Relaxed structures: P63/mmc Os(10-11) on P63mc GaN(10-10)

5 cells of Os(10-11) on 4 of GaN(10-10), with [1-10-1] along [1-210]; the film is strained by +3.4% and −4.9% in the plane and +0.9% along its normal. The learned potential PET-MAD placed the film on the substrate, for up to three pairs of terminations. DFT then relaxed up to 6 Å on each side of the interface, with the rest of the substrate held and the rest of the film rigid, and the same atoms of each slab alone.

The interface (Ga56N56Os60), relaxed in r2SCAN+rVV10:
172
Lattice="-6.3647 0 0 -3.1824 -10.3655 0 0 0 43.2" pbc="T T F"
N -6.364 -7.141 6.539
N -3.182 -7.141 6.539
N -6.364 -1.958 6.539
N -3.182 -1.958 6.539
Ga -6.366 -5.351 6.803
Ga -3.184 -5.351 6.803
Ga -6.366 -0.168 6.803
Ga -3.184 -0.168 6.803
Ga -7.954 -7.76 7.343
Ga -4.772 -7.76 7.343
Ga -4.772 -2.578 7.343
Ga -1.59 -2.578 7.343
N -7.957 -9.707 7.417
N -4.774 -9.707 7.417
N -4.774 -4.525 7.417
N -1.592 -4.525 7.417
N -7.955 -7.143 9.264
N -4.773 -7.143 9.264
Ga -7.957 -5.203 9.318
Ga -4.774 -5.203 9.318
N -4.773 -1.96 9.264
N -1.59 -1.96 9.264
Ga -4.775 -0.02 9.318
Ga -1.592 -0.02 9.318
N -6.367 -9.719 10.181
N -3.184 -9.719 10.181
Ga -6.364 -7.76 10.171
Ga -3.181 -7.76 10.171
N -6.367 -4.537 10.181
N -3.184 -4.537 10.181
Ga -6.364 -2.577 10.171
Ga -3.181 -2.577 10.171
N -6.365 -7.135 12.02
N -3.182 -7.135 12.02
Ga -6.365 -5.183 12.02
Ga -3.182 -5.183 12.02
N -6.365 -1.953 12.02
N -3.182 -1.953 12.02
Ga -3.182 0 12.02
Ga 0 0 12.02
N -7.956 -9.727 12.938
N -4.774 -9.727 12.938
Ga -7.956 -7.774 12.938
Ga -4.774 -7.774 12.938
N -4.774 -4.544 12.938
N -1.591 -4.544 12.938
Ga -4.774 -2.592 12.938
Ga -1.591 -2.592 12.938
N -7.956 -7.135 14.776
N -4.774 -7.135 14.776
Ga -4.774 -5.183 14.776
Ga -1.591 -5.183 14.776
N -4.774 -1.953 14.776
N -1.591 -1.953 14.776
Ga -4.774 0 14.776
Ga -1.591 0 14.776
N -6.365 -9.727 15.695
N -3.182 -9.727 15.695
Ga -6.365 -7.774 15.695
Ga -3.182 -7.774 15.695
N -6.365 -4.544 15.695
N -3.182 -4.544 15.695
Ga -6.365 -2.592 15.695
Ga -3.182 -2.592 15.695
N -6.365 -7.135 17.532
N -3.182 -7.135 17.532
Ga -6.365 -5.183 17.532
Ga -3.182 -5.183 17.532
N -6.365 -1.953 17.532
N -3.182 -1.953 17.532
Ga -3.182 0 17.532
Ga 0 0 17.532
N -7.956 -9.727 18.451
N -4.774 -9.727 18.451
Ga -7.956 -7.774 18.451
Ga -4.774 -7.774 18.451
N -4.774 -4.544 18.451
N -1.591 -4.544 18.451
Ga -4.774 -2.592 18.451
Ga -1.591 -2.592 18.451
Ga -7.965 -10.363 20.283
Ga -4.785 -10.362 20.284
N -7.955 -7.127 20.282
N -4.764 -7.123 20.272
Ga -4.768 -5.178 20.302
Ga -1.6 -5.182 20.311
N -4.771 -1.952 20.276
N -1.599 -1.95 20.265
N -6.38 -9.721 21.2
N -3.193 -9.71 21.18
Ga -6.35 -7.773 21.171
Ga -3.185 -7.763 21.196
N -6.361 -4.538 21.234
Ga -6.375 -2.59 21.16
Ga -3.178 -2.597 21.179
N -3.193 -4.543 21.274
N -6.396 -1.919 22.946
Ga -3.222 -10.334 23.021
N -6.332 -7.119 22.979
N -3.164 -7.103 23.027
N -3.131 -1.933 22.992
Ga -6.378 -10.331 23.056
Ga -6.357 -5.177 23.079
Ga -3.184 -5.162 23.165
N -4.793 -9.638 23.876
Ga -7.887 -7.817 23.902
Ga -4.778 -2.307 23.884
N -8.011 -9.789 23.975
Ga -4.769 -7.659 24.041
Ga -1.545 -2.554 24.047
N -1.579 -4.557 24.054
N -4.825 -4.651 24.218
Os -4.715 -9.605 25.916
Os -7.351 -5.441 25.906
Os -2.817 -7.483 26.033
Os -5.35 -3.417 25.969
Os -3.402 -1.329 26.006
Os -8.466 -9.969 26.188
Os -4.78 -5.845 26.194
Os -6.639 -7.886 26.345
Os -2.77 -3.752 26.398
Os -0.885 -1.706 26.362
Os -6.415 -9.929 27.965
Os -4.546 -7.845 27.968
Os -2.608 -5.801 27.998
Os -7.063 -3.732 28.013
Os -5.145 -1.6 27.959
Os -8.36 -8.295 28.336
Os -4.527 -4.132 28.34
Os -3.85 -10.308 28.366
Os -6.414 -6.177 28.382
Os -2.592 -2.031 28.355
Os -8.199 -10.249 30.087
Os -6.298 -8.182 30.085
Os -4.383 -6.101 30.095
Os -2.485 -4.032 30.085
Os -6.927 -1.962 30.083
Os -3.732 -8.575 30.447
Os -8.195 -6.505 30.446
Os -6.284 -4.422 30.45
Os -4.376 -2.359 30.444
Os -2.463 -0.282 30.44
Os -8.058 -8.501 32.167
Os -6.148 -6.428 32.167
Os -4.239 -4.355 32.167
Os -2.33 -2.282 32.167
Os -0.42 -0.209 32.167
Os -5.495 -8.903 32.538
Os -3.586 -6.83 32.538
Os -1.677 -4.756 32.538
Os -6.132 -2.683 32.538
Os -4.223 -0.61 32.538
Os -3.443 -8.829 34.302
Os -7.898 -6.755 34.302
Os -5.989 -4.682 34.302
Os -4.079 -2.609 34.302
Os -2.17 -0.536 34.302
Os -7.253 -9.226 34.627
Os -5.344 -7.153 34.627
Os -3.434 -5.08 34.627
Os -1.525 -3.006 34.627
Os -5.98 -0.933 34.627
Os -5.14 -9.191 36.334
Os -3.23 -7.118 36.334
Os -7.686 -5.045 36.334
Os -5.776 -2.972 36.334
Os -3.867 -0.899 36.334
Os -8.966 -9.584 36.633
Os -7.056 -7.511 36.633
Os -5.147 -5.438 36.633
Os -3.238 -3.365 36.633
Os -1.328 -1.292 36.633

The strained slab of P63/mmc Os(10-11) alone (Os60), relaxed in r2SCAN+rVV10:
60
Lattice="-6.3647 0 0 -3.1824 -10.3655 0 0 0 24" pbc="T T F"
Os -4.638 -9.628 6.693
Os -2.728 -7.555 6.693
Os -7.184 -5.482 6.693
Os -5.274 -3.409 6.693
Os -3.365 -1.335 6.693
Os -8.471 -10.021 7.003
Os -6.562 -7.948 7.003
Os -4.652 -5.875 7.003
Os -2.743 -3.802 7.003
Os -0.833 -1.729 7.003
Os -6.397 -9.958 8.684
Os -4.488 -7.885 8.684
Os -2.579 -5.812 8.684
Os -7.034 -3.739 8.684
Os -5.124 -1.666 8.684
Os -3.849 -10.354 9.034
Os -8.304 -8.28 9.034
Os -6.395 -6.207 9.034
Os -4.486 -4.134 9.034
Os -2.576 -2.061 9.034
Os -8.173 -10.27 10.774
Os -6.264 -8.197 10.774
Os -4.354 -6.124 10.774
Os -2.445 -4.051 10.774
Os -6.9 -1.978 10.774
Os -3.704 -8.596 11.14
Os -8.159 -6.523 11.14
Os -6.25 -4.45 11.14
Os -4.34 -2.377 11.14
Os -2.431 -0.303 11.14
Os -8.025 -8.524 12.859
Os -6.116 -6.451 12.859
Os -4.206 -4.378 12.859
Os -2.297 -2.304 12.859
Os -0.387 -0.231 12.859
Os -5.463 -8.925 13.23
Os -3.553 -6.852 13.23
Os -1.644 -4.779 13.23
Os -6.099 -2.706 13.23
Os -4.19 -0.633 13.23
Os -3.41 -8.851 14.994
Os -7.866 -6.778 14.994
Os -5.956 -4.705 14.994
Os -4.047 -2.632 14.994
Os -2.137 -0.559 14.994
Os -7.22 -9.248 15.318
Os -5.311 -7.175 15.318
Os -3.401 -5.102 15.318
Os -1.492 -3.029 15.318
Os -5.947 -0.956 15.318
Os -5.107 -9.214 17.026
Os -3.198 -7.141 17.026
Os -7.653 -5.068 17.026
Os -5.744 -2.994 17.026
Os -3.834 -0.921 17.026
Os -8.933 -9.607 17.325
Os -7.024 -7.534 17.325
Os -5.114 -5.46 17.325
Os -3.205 -3.387 17.325
Os -1.295 -1.314 17.325
